Relaxed structures from a DFT study of these cases:
- a Ga dangling bond (backed by two Sb and one O) with added H near the interface of Al2O3 on Ga-terminated GaSb(001)
- a Ga dangling bond (backed by two Sb and one O) near the interface of Al2O3 on Ga-terminated GaSb(001)

They can include metastable forms and reference structures, such as a clean host or a free molecule. Learned potentials proposed many of the starting structures, and made any amorphous part.

A periodic cell (Al62Ga48HO104Sb40, charge +1), relaxed in HSE06:
255
Lattice="12.2634 0 0 0 12.2634 0 -0.6517 0.1208 28.6474" pbc="T T T"
O 9.072 8.447 0.018
Ga 0.953 2.988 0.051
Ga 2.76 6.54 0.327
Ga 5.937 2.754 0.354
Ga 0.234 8.495 0.361
Ga 7.234 9.102 0.393
Ga 8.482 6.583 0.489
H 7.176 7.508 1.111
Sb 10.758 1.85 1.391
Sb 4.585 7.948 1.654
Sb 4.242 1.351 1.757
Sb 7.453 4.454 1.805
Sb 1.372 10.551 1.754
Sb 7.987 11.114 1.763
Sb 1.651 4.697 1.897
Sb 10.673 7.362 1.922
Ga 11.98 12.221 3.05
Ga 9.207 3.065 3.229
Ga 5.842 6.151 3.194
Ga 6.034 12.157 3.2
Ga 3.025 9.186 3.337
Ga 9.18 9.216 3.259
Ga 3.055 3.03 3.409
Ga -0.055 5.987 3.487
Sb 1.331 1.473 4.713
Sb 7.59 1.505 4.708
Sb 7.55 7.63 4.716
Sb 10.657 10.738 4.824
Sb 10.63 4.504 4.941
Sb 4.546 4.603 4.893
Sb 1.506 7.639 4.856
Sb 4.529 10.722 4.857
Ga 6.131 3.04 6.296
Ga 9.078 6.16 6.318
Ga 6.075 9.148 6.344
Ga -0.03 9.217 6.308
Ga 2.945 12.272 6.287
Ga 9.087 12.267 6.306
Ga -0.083 2.967 6.413
Ga 2.995 6.111 6.402
Sb 4.531 1.539 7.8
Sb 10.688 7.684 7.813
Sb 10.611 1.474 7.932
Sb 1.461 4.573 7.905
Sb 7.597 4.577 7.859
Sb 4.526 7.633 7.927
Sb 1.459 10.732 7.873
Sb 7.601 10.726 7.872
Ga 3.04 3.042 9.38
Ga 9.113 3.085 9.42
Ga 6.052 6.049 9.408
Ga -0.069 6.163 9.384
Ga 2.948 9.177 9.405
Ga 9.2 9.216 9.354
Ga -0.072 12.231 9.429
Ga 6.049 12.287 9.362
Sb 7.689 7.598 10.785
Sb 4.497 10.742 10.849
Sb 1.483 1.544 10.906
Sb 10.664 4.642 10.913
Sb 7.556 1.581 10.97
Sb 4.552 4.506 11.004
Sb 1.417 7.674 11.023
Sb 10.695 10.704 11.001
Ga 6.127 9.15 12.147
Ga 9.16 0.065 12.418
Ga -0.05 3.118 12.393
Ga 3.01 6.085 12.445
Ga 3.008 12.274 12.42
Ga 9.154 6.17 12.458
Ga 6.087 3.059 12.669
Ga -0.079 9.223 12.656
Sb 4.76 7.58 13.729
Sb 7.498 10.725 13.698
Sb 10.708 1.603 13.953
Sb 1.378 4.685 14.03
Sb 4.503 1.401 14.134
Sb 7.744 4.675 14.124
Sb 1.52 10.845 14.088
Sb 10.464 7.741 14.192
Ga 3.443 9.327 15.104
Ga 2.429 2.596 15.208
Ga 5.771 11.671 15.426
Ga 0.18 0.428 15.55
Ga 6.477 6.536 15.542
Ga 8.544 9.166 15.498
Ga 9.524 3.321 15.583
Ga 11.824 5.959 15.571
O 2.376 7.942 16.01
O 4.862 10.128 16.094
O 1.376 1.611 16.257
O 5.949 2.947 16.339
O 10.864 4.526 16.318
O 4.103 5.429 16.298
O 7.036 8.254 16.253
O -0.326 9.497 16.381
O 6.991 0.12 16.65
Al 0.882 8.384 16.841
O 9.1 10.377 16.913
O 8.756 2.386 17.008
Al 5.263 4.351 17.048
Al 3.354 6.8 17
Al 7.044 1.846 17.125
O 11.482 12.237 17.135
O 0.344 6.731 17.173
Al 10.857 10.576 17.18
O 6.494 5.643 17.283
Al 5.799 8.996 17.399
O 4.26 8.154 17.798
Al 11.545 4.145 17.906
O 11.268 2.452 17.996
Al 7.859 11.256 17.959
O 6.208 10.543 18.251
O 1.584 8.942 18.388
Al 9.665 1.786 18.537
O 0.976 4.312 18.494
O 9.005 6.77 18.485
Al -0.038 0.949 18.639
O 4.409 3.794 18.561
O 2.709 6.307 18.633
Al 7.363 6.4 18.627
O 8.499 0.397 18.773
O 6.388 1.883 18.771
O 4.022 0.461 18.911
Al 0.77 6.103 18.875
O 6.542 7.967 18.882
O 11.145 10.164 18.884
O 1.09 11.749 18.929
O 11.233 5.46 19.033
Al 3.193 8.642 19.131
Al 4.718 2.106 19.183
Al 0.611 10.134 19.235
O 1.443 1.761 19.438
Al 5.113 11.291 19.486
Al 3.618 5.035 19.551
O 8.34 10.103 19.626
Al 2.445 0.274 19.744
O 8.77 2.734 19.736
Al 10.138 6.598 19.731
O 3.568 10.308 19.672
O 10.89 1.029 19.865
Al 1.121 3.377 19.994
Al 7.557 1.311 20.137
O 7.3 5.385 20.116
Al 9.971 9.888 20.127
Al 7.028 9.019 20.175
O 0.708 6.993 20.356
O 10.127 8.214 20.541
O 6.056 0.187 20.674
O 2.56 4.182 20.67
O 4.693 5.91 20.668
O 5.772 10.061 20.764
O 4.127 2.178 20.851
O 3.232 8.232 20.923
O 0.799 9.716 20.883
Al 7.983 3.889 20.995
O -0.131 3.549 21.197
O 6.828 2.592 21.289
Al 10.214 1.816 21.355
O 2.634 11.79 21.41
O 8.775 0.698 21.504
O 10.32 6.045 21.521
Al 6.398 6.125 21.55
Al 3.308 10.081 21.579
O 7.117 7.877 21.65
Al 1.28 7.964 21.685
O 10.478 10.581 21.723
O 9.498 3.455 21.906
Al 3.779 6.819 21.892
Al 5.46 1.805 21.958
Al 10.886 4.484 22.006
Al 3.007 3.109 22.077
Al 6.147 11.27 22.072
O 1.725 1.849 22.233
Al 10.472 7.672 22.172
Al -0.104 10.167 22.323
O 7.278 4.892 22.483
Al 9.173 11.588 22.475
O 7.747 10.501 22.561
O 2.246 6.621 22.71
O -0.275 8.372 22.696
O 11.322 1.595 22.764
O 2.13 9.326 22.847
O 4.613 10.598 22.842
Al 1.954 0.264 22.853
O 5.137 6.53 22.99
O 6.094 0.593 23.127
Al 0.414 2.849 23.103
Al 7.655 8.788 23.129
O 4.455 2.808 23.165
O 1.934 3.947 23.298
O 0.477 11.568 23.291
O 9.255 7.986 23.433
O 11.589 4.297 23.578
O 9.866 12.087 23.974
O 3.261 0.45 24.085
Al 7.789 4.404 24.057
Al 2.044 5.491 24.123
Al 11.576 0.463 24.191
Al 4.223 11.243 24.422
Al 6.913 1.257 24.579
Al 3.97 2.015 24.646
O 8.028 2.701 24.601
O 9.159 5.331 24.603
Al 5.063 5.877 24.621
Al 1.921 9.097 24.559
O 6.885 9.005 24.678
O 0.503 1.79 24.776
Al 9.473 7.005 24.947
O 6.432 4.896 25.145
O 3.552 5.123 25.065
Al 11.31 4.965 25.192
O 2.977 10.311 25.198
O 7.614 12.076 25.183
O 0.78 5.583 25.332
O 2.294 7.552 25.315
O 0.374 9.11 25.423
O 5.43 1.599 25.539
O 11.055 6.775 25.58
Al 9.388 11.985 25.734
O 5.128 7.212 25.758
Al 6.991 10.453 25.819
O 5.342 11.285 25.796
O 11.272 11.808 25.83
O 2.986 2.633 25.913
Al 9.149 2.93 26.114
Al 0.495 7.279 26.054
O 10.698 3.68 26.196
O 8.6 7.824 26.161
Al 1.281 2.311 26.288
Al 6.755 7.787 26.308
Al -0.156 10.432 26.512
O 8.732 10.507 26.482
Al 3.57 7.469 26.577
O 9.17 1.247 26.7
Al 3.168 4.349 26.749
Al 5.157 0.455 26.925
Al 6.548 4.636 26.962
Al 3.001 10.469 26.974
O 6.411 9.294 27.165
O 7.869 3.467 27.255
O 1.404 3.83 27.269
Al 9.272 9.068 27.266
O 1.325 10.942 27.306
O 4.918 3.979 27.444
O 6.96 6.304 27.439
O 3.099 6.021 27.503
O 3.455 8.914 27.481
O 10.985 9.447 27.517
O 3.616 12.067 27.545
O 0.856 1.456 27.82
O 0.672 7.454 27.889
O 6.224 1.271 28.106
Ga 8.097 1.646 28.262
Ga 1.868 12.355 28.644

A periodic cell (Al62Ga48HO104Sb40, charge -1), relaxed in HSE06:
255
Lattice="12.2634 0 0 0 12.2634 0 -0.6517 0.1208 28.6474" pbc="T T T"
Ga 0.948 2.994 0.027
O 9.078 8.47 0.017
Ga 5.933 2.76 0.348
Ga 2.756 6.538 0.325
Ga 0.237 8.501 0.354
Ga 7.24 9.114 0.394
Ga 8.487 6.592 0.492
H 7.18 7.519 1.107
Sb 10.75 1.849 1.391
Sb 4.578 7.942 1.656
Sb 1.375 10.552 1.748
Sb 4.238 1.351 1.751
Sb 7.446 4.456 1.801
Sb 7.979 11.118 1.776
Sb 1.64 4.692 1.887
Sb 10.672 7.368 1.919
Ga 11.975 12.214 3.058
Ga 9.191 3.056 3.237
Ga 5.827 6.143 3.203
Ga 6.021 12.147 3.216
Ga 3.016 9.174 3.344
Ga 9.162 9.21 3.275
Ga 3.039 3.021 3.41
Ga -0.073 5.977 3.49
Sb 1.319 1.465 4.719
Sb 7.576 1.498 4.716
Sb 7.533 7.615 4.724
Sb 10.648 10.732 4.827
Sb 10.611 4.495 4.948
Sb 4.532 4.591 4.896
Sb 1.492 7.627 4.859
Sb 4.514 10.709 4.868
Ga 6.12 3.033 6.316
Ga 9.05 6.142 6.345
Ga -0.044 9.206 6.322
Ga 2.932 12.26 6.311
Ga 9.077 12.257 6.322
Ga -0.1 2.958 6.432
Ga 2.973 6.091 6.416
Ga 6.055 9.124 6.367
Sb 4.513 1.541 7.81
Sb 10.667 7.674 7.815
Sb 10.596 1.465 7.948
Sb 1.436 4.562 7.925
Sb 7.581 4.556 7.895
Sb 4.506 7.598 7.941
Sb 1.443 10.718 7.887
Sb 7.586 10.711 7.873
Ga 3.025 3.039 9.417
Ga -0.11 6.151 9.414
Ga 2.92 9.137 9.425
Ga 9.184 9.205 9.371
Ga 6.039 12.28 9.369
Ga 9.106 3.065 9.476
Ga 6.005 6.001 9.459
Ga -0.074 12.234 9.457
Sb 7.676 7.565 10.777
Sb 4.47 10.731 10.816
Sb 1.475 1.538 10.937
Sb 7.525 1.559 10.999
Sb 10.67 4.615 10.969
Sb 1.38 7.647 11.046
Sb 10.682 10.701 11.006
Sb 4.503 4.481 11.075
Ga 6.114 9.155 12.096
Ga 9.158 0.057 12.448
Ga 3.048 12.285 12.438
Ga 0.055 3.184 12.488
Ga 2.876 6.009 12.546
Ga 9.098 6.123 12.489
Ga -0.122 9.204 12.681
Ga 5.965 2.912 12.758
Sb 4.704 7.602 13.631
Sb 7.493 10.683 13.684
Sb 10.721 1.646 13.94
Sb 7.634 4.632 14.114
Sb 1.49 10.859 14.073
Sb 10.443 7.687 14.198
Sb 4.291 1.419 14.268
Sb 1.545 4.472 14.272
Ga 3.436 9.341 15.064
Ga 5.718 11.704 15.324
Ga -0.35 5.892 15.476
Ga 6.285 6.47 15.541
Ga 8.474 9.068 15.474
Ga 0.075 0.372 15.575
Ga 9.487 3.353 15.566
O 2.39 7.942 16.011
O 4.856 10.129 16.068
O 6.946 8.194 16.233
O 6.003 2.963 16.316
O 10.797 4.589 16.3
O 4.429 5.65 16.301
O -0.351 9.471 16.393
O 6.978 0.102 16.583
Ga 2.618 2.456 16.583
O 1.102 1.311 16.766
Al 0.873 8.363 16.827
O 9.017 10.277 16.909
O 8.759 2.34 16.96
Al 3.399 6.848 17.003
Al 7.053 1.82 17.083
Al 5.403 4.364 17.092
O 11.254 12.182 17.098
O 0.345 6.715 17.163
Al 10.77 10.501 17.177
O 6.704 5.566 17.295
Al 5.781 9.016 17.371
O 4.248 8.205 17.829
O 11.236 2.504 17.919
Al 11.488 4.192 17.877
Al 7.82 11.28 17.858
O 6.209 10.544 18.252
Al 0.069 1.005 18.379
O 1.571 8.944 18.381
Al 9.703 1.734 18.472
O 0.94 4.305 18.466
O 9.06 6.907 18.535
O 4.584 3.905 18.628
O 2.735 6.256 18.577
Al 7.441 6.435 18.612
O 8.492 0.365 18.732
O 6.367 1.831 18.727
Al 0.785 6.096 18.843
O 4.02 0.449 18.909
O 6.538 7.96 18.878
O 11.114 10.122 18.88
O 1.082 11.741 18.886
Al 4.686 2.129 19.097
O 11.226 5.466 19.064
Al 3.177 8.707 19.128
Al 0.576 10.143 19.204
O 1.489 1.767 19.444
Al 5.122 11.312 19.479
Al 3.674 5.073 19.56
Al 2.43 0.251 19.72
O 8.775 2.708 19.668
O 8.333 10.094 19.702
O 3.565 10.345 19.679
O 10.953 1.055 19.763
Al 10.182 6.643 19.767
Al 1.136 3.379 19.959
Al 7.572 1.307 20.078
O 7.374 5.415 20.117
Al 9.964 9.891 20.149
Al 7.019 9.018 20.165
O 0.75 6.985 20.335
O 2.583 4.199 20.631
O 10.184 8.238 20.602
O 6.061 0.19 20.679
O 4.729 5.954 20.685
O 4.154 2.204 20.803
O 5.759 10.06 20.771
Al 8.017 3.876 20.939
O 3.237 8.254 20.912
O 0.799 9.717 20.859
O -0.071 3.568 21.208
Al 10.265 1.8 21.255
O 6.861 2.588 21.251
O 8.813 0.696 21.446
O 2.634 11.794 21.409
Al 6.439 6.134 21.536
O 10.361 6.064 21.561
Al 3.333 10.103 21.573
O 7.131 7.889 21.661
Al 1.303 7.98 21.655
O 10.496 10.601 21.741
O 9.543 3.45 21.824
Al 5.486 1.796 21.897
Al 3.814 6.86 21.898
Al 3.035 3.112 22.028
Al 10.913 4.485 21.981
Al 6.161 11.274 22.067
O 1.759 1.855 22.23
Al 10.508 7.684 22.217
Al -0.084 10.179 22.305
O 7.287 4.88 22.471
Al 9.184 11.614 22.457
O 7.757 10.524 22.589
O 11.35 1.588 22.706
O 2.276 6.645 22.706
O -0.231 8.384 22.713
Al 1.96 0.27 22.844
O 2.15 9.349 22.834
O 4.628 10.61 22.849
Al 0.433 2.857 23.05
O 5.162 6.561 23.003
O 6.114 0.608 23.111
O 4.474 2.801 23.127
Al 7.673 8.803 23.128
O 1.958 3.959 23.263
O 0.486 11.573 23.291
O 9.272 8 23.458
O 11.591 4.284 23.569
Al 7.779 4.412 24.049
O 9.849 12.145 23.965
O 3.262 0.455 24.085
Al 2.061 5.494 24.091
Al 11.575 0.482 24.156
Al 4.222 11.252 24.42
Al 1.918 9.109 24.541
Al 6.913 1.272 24.562
Al 3.974 2.028 24.611
O 8.031 2.714 24.595
O 9.146 5.332 24.613
Al 5.069 5.899 24.62
O 6.897 9.009 24.683
O 0.499 1.801 24.755
Al 9.475 7 24.958
O 6.43 4.908 25.146
O 3.559 5.139 25.054
Al 11.334 4.963 25.177
O 2.975 10.319 25.193
O 7.607 12.103 25.206
O 0.798 5.595 25.303
O 2.299 7.575 25.316
O 0.375 9.118 25.417
O 5.427 1.612 25.521
O 11.066 6.769 25.571
Al 9.391 12.008 25.724
O 5.13 7.226 25.769
Al 6.996 10.468 25.815
O 5.342 11.291 25.791
O 11.271 11.813 25.806
O 2.989 2.648 25.882
Al 0.506 7.287 26.039
Al 9.155 2.95 26.101
O 10.709 3.695 26.195
O 8.61 7.827 26.172
Al 1.286 2.318 26.261
Al 6.762 7.802 26.306
Al -0.156 10.444 26.498
O 8.745 10.517 26.462
Al 3.569 7.487 26.579
O 9.184 1.269 26.695
Al 3.168 4.359 26.729
Al 5.159 0.47 26.906
Al 6.548 4.649 26.96
Al 3 10.483 26.966
O 7.873 3.484 27.245
O 1.406 3.837 27.245
O 6.421 9.31 27.164
Al 9.275 9.084 27.263
O 1.323 10.955 27.296
O 4.917 3.989 27.435
O 6.962 6.316 27.44
O 3.095 6.03 27.493
O 3.46 8.933 27.482
O 10.989 9.46 27.511
O 3.616 12.083 27.529
O 0.86 1.465 27.796
O 0.672 7.456 27.877
O 6.226 1.285 28.089
Ga 8.098 1.668 28.251
Ga 1.867 12.368 28.638

A periodic cell (Al62Ga48H3O104Sb40, charge -1), relaxed in r2SCAN:
257
Lattice="12.2634 0 0 0 12.2634 0 -0.6517 0.1208 28.6474" pbc="T T T"
Ga 0.903 2.997 0.016
O 9.082 8.477 0.027
Ga 2.501 12.257 0.009
Ga 2.766 6.538 0.334
Ga 5.939 2.769 0.362
Ga 0.257 8.492 0.363
Ga 7.232 9.109 0.402
Ga 8.498 6.596 0.502
H 7.181 7.516 1.077
Sb 10.762 1.802 1.404
Sb 4.224 1.364 1.749
Sb 4.582 7.95 1.661
Sb 7.443 4.469 1.81
Sb 1.364 10.547 1.755
Sb 7.974 11.112 1.771
Sb 1.628 4.685 1.874
Sb 10.681 7.375 1.926
Ga 11.903 12.101 3.126
Ga 9.202 3.059 3.214
Ga 5.819 6.15 3.212
Ga 6.003 12.141 3.193
Ga 3.007 9.173 3.344
Ga 9.252 9.274 3.32
Ga 3.013 3.021 3.416
Ga -0.073 5.965 3.485
Sb 7.498 1.564 4.648
Sb 1.291 1.439 4.7
Sb 7.545 7.634 4.694
Sb 10.594 4.498 4.949
Sb 4.463 4.642 4.895
Sb 1.453 7.648 4.854
Sb 4.494 10.719 4.871
Sb 10.462 10.889 4.99
Ga -0.139 9.265 6.206
Ga 6.054 3.069 6.279
Ga 9.023 6.15 6.343
Ga 6.029 9.1 6.333
Ga 2.89 12.256 6.319
Ga -0.105 2.951 6.403
Ga 2.916 6.127 6.419
Ga 8.454 0.572 6.885
Sb 4.488 1.527 7.796
H 7.52 1.497 7.826
Sb 10.68 7.67 7.786
Sb 7.561 4.544 7.881
Sb 1.415 4.552 7.918
Sb 4.482 7.598 7.946
Sb 7.526 10.615 7.916
Sb 1.407 10.659 7.863
Sb 10.649 1.49 7.996
Ga 2.995 3.011 9.39
Ga 6.001 6.002 9.434
Ga -0.135 6.133 9.391
Ga 2.893 9.126 9.434
Ga 9.186 9.153 9.359
Ga -0.074 12.178 9.445
Ga 5.989 12.236 9.358
Ga 9.098 3.067 9.476
Sb 7.643 7.569 10.79
Sb 1.438 1.521 10.925
Sb 4.402 10.742 10.855
Sb 7.474 1.545 10.987
Sb 4.484 4.464 11.044
Sb 10.62 4.647 10.973
Sb 10.644 10.683 11.004
Sb 1.355 7.603 11.053
Ga 6.069 9.162 12.094
Ga -0.053 3.128 12.427
Ga 9.095 12.303 12.429
Ga 2.905 5.991 12.533
Ga 9.064 6.133 12.5
Ga 2.939 12.246 12.455
Ga 5.955 2.948 12.739
Ga -0.157 9.172 12.655
Sb 4.699 7.588 13.649
Sb 7.447 10.676 13.704
Sb 10.657 1.617 13.931
Sb 7.622 4.624 14.128
Sb 1.442 10.798 14.09
Sb 4.285 1.357 14.249
Sb 1.403 4.473 14.203
Sb 10.415 7.686 14.208
Ga 3.416 9.312 15.08
Ga 5.706 11.669 15.396
Ga 0.049 0.346 15.515
Ga 11.84 5.91 15.539
Ga 8.464 9.067 15.488
Ga 9.475 3.342 15.571
Ga 6.281 6.454 15.55
Ga 2.426 2.509 15.867
O 2.376 7.898 16.019
O 4.824 10.105 16.109
O 5.973 2.921 16.328
O 10.755 4.588 16.343
O 4.42 5.614 16.308
O 6.944 8.178 16.253
O -0.353 9.45 16.392
O 6.975 0.08 16.626
O 1.145 1.36 16.599
Al 0.868 8.344 16.841
O 9.032 10.275 16.914
O 8.766 2.326 16.969
H 3.16 3.176 17.039
Al 3.393 6.814 17.015
Al 7.062 1.805 17.089
Al 5.403 4.338 17.103
O 11.308 12.18 17.085
O 0.317 6.704 17.194
Al 10.785 10.503 17.17
O 6.702 5.544 17.311
Al 5.78 8.987 17.394
O 4.246 8.171 17.835
O 11.267 2.472 17.872
Al 11.476 4.171 17.908
Al 7.847 11.24 17.914
Al 0.116 1.012 18.346
O 6.214 10.519 18.259
O 1.575 8.939 18.382
Al 9.738 1.714 18.469
O 0.926 4.291 18.48
O 9.073 6.934 18.509
O 4.595 3.866 18.648
O 2.726 6.213 18.578
Al 7.457 6.434 18.607
O 8.539 0.347 18.742
O 6.433 1.854 18.748
O 1.125 11.736 18.813
O 4.07 0.484 18.892
Al 0.78 6.073 18.87
O 6.536 7.947 18.892
O 11.12 10.144 18.879
O 11.205 5.443 19.097
Al 3.187 8.729 19.119
Al 4.768 2.126 19.171
Al 0.587 10.156 19.196
O 1.533 1.754 19.398
Al 5.147 11.322 19.47
Al 3.687 5.057 19.566
O 3.571 10.377 19.639
Al 2.472 0.229 19.68
O 8.841 2.703 19.678
O 8.325 10.099 19.675
O 11.007 1.053 19.754
Al 10.17 6.651 19.771
Al 1.162 3.351 19.959
Al 7.619 1.298 20.095
O 7.416 5.422 20.117
Al 9.965 9.905 20.144
Al 7.011 9.016 20.175
O 0.751 6.993 20.343
O 2.599 4.184 20.636
O 10.176 8.251 20.603
O 6.125 0.17 20.651
O 4.753 5.944 20.676
O 5.734 10.05 20.783
O 4.195 2.2 20.85
Al 8.061 3.885 20.944
O 3.272 8.264 20.892
O 0.812 9.74 20.853
Al 10.309 1.813 21.248
O 6.896 2.601 21.247
O -0.061 3.557 21.195
O 8.849 0.708 21.447
O 2.675 11.8 21.39
Al 6.464 6.134 21.542
O 10.367 6.077 21.57
Al 3.395 10.108 21.574
O 7.149 7.894 21.662
Al 1.323 7.991 21.66
O 10.506 10.615 21.731
O 9.569 3.457 21.844
Al 3.839 6.866 21.89
Al 5.525 1.862 21.958
Al 10.939 4.498 21.979
Al 3.054 3.128 22.053
Al 6.181 11.292 22.07
O 1.779 1.865 22.218
Al 10.522 7.698 22.221
Al -0.076 10.199 22.298
O 7.315 4.882 22.474
Al 9.203 11.627 22.466
O 7.776 10.53 22.567
O 11.376 1.586 22.707
O 2.296 6.645 22.689
O -0.213 8.401 22.709
Al 1.995 0.277 22.828
O 2.197 9.346 22.824
O 4.66 10.633 22.867
O 5.186 6.56 22.998
O 6.154 0.634 23.108
Al 0.453 2.859 23.067
Al 7.687 8.814 23.135
O 4.506 2.855 23.162
O 1.973 3.968 23.273
O 0.519 11.58 23.285
O 9.289 8.021 23.462
O 11.614 4.29 23.568
O 9.876 12.142 23.97
O 3.298 0.481 24.071
Al 7.816 4.414 24.056
Al 2.084 5.51 24.101
Al 11.602 0.484 24.166
Al 4.24 11.269 24.438
Al 1.946 9.118 24.537
Al 6.948 1.278 24.58
Al 4.002 2.05 24.636
O 8.07 2.714 24.598
O 9.186 5.342 24.606
Al 5.091 5.891 24.62
O 6.907 9.023 24.681
O 0.521 1.81 24.755
Al 9.493 7.016 24.962
O 6.458 4.904 25.144
O 3.58 5.133 25.057
Al 11.343 4.971 25.178
O 2.982 10.343 25.196
O 7.634 12.092 25.19
O 0.813 5.599 25.305
O 2.328 7.573 25.297
O 0.399 9.124 25.409
O 5.459 1.624 25.53
O 11.084 6.786 25.572
Al 9.414 12.001 25.733
O 5.146 7.227 25.76
Al 7.009 10.471 25.829
O 5.363 11.307 25.803
O 11.296 11.814 25.811
O 3.002 2.646 25.902
Al 0.524 7.294 26.038
Al 9.18 2.94 26.127
O 10.737 3.691 26.2
O 8.619 7.832 26.177
Al 1.294 2.322 26.276
Al 6.772 7.798 26.316
Al -0.138 10.439 26.504
O 8.76 10.517 26.477
Al 3.588 7.489 26.578
O 9.2 1.256 26.704
Al 3.179 4.361 26.746
Al 5.17 0.483 26.925
Al 6.566 4.644 26.966
Al 3.011 10.499 26.978
O 6.424 9.308 27.165
O 7.892 3.482 27.252
O 1.412 3.845 27.252
Al 9.293 9.082 27.278
O 1.333 10.959 27.305
O 4.93 3.989 27.432
O 6.972 6.315 27.439
O 3.11 6.036 27.495
O 3.477 8.941 27.471
O 11.008 9.45 27.51
O 3.623 12.101 27.528
O 0.839 1.46 27.79
O 0.694 7.459 27.869
O 6.234 1.298 28.102
Ga 8.113 1.641 28.281
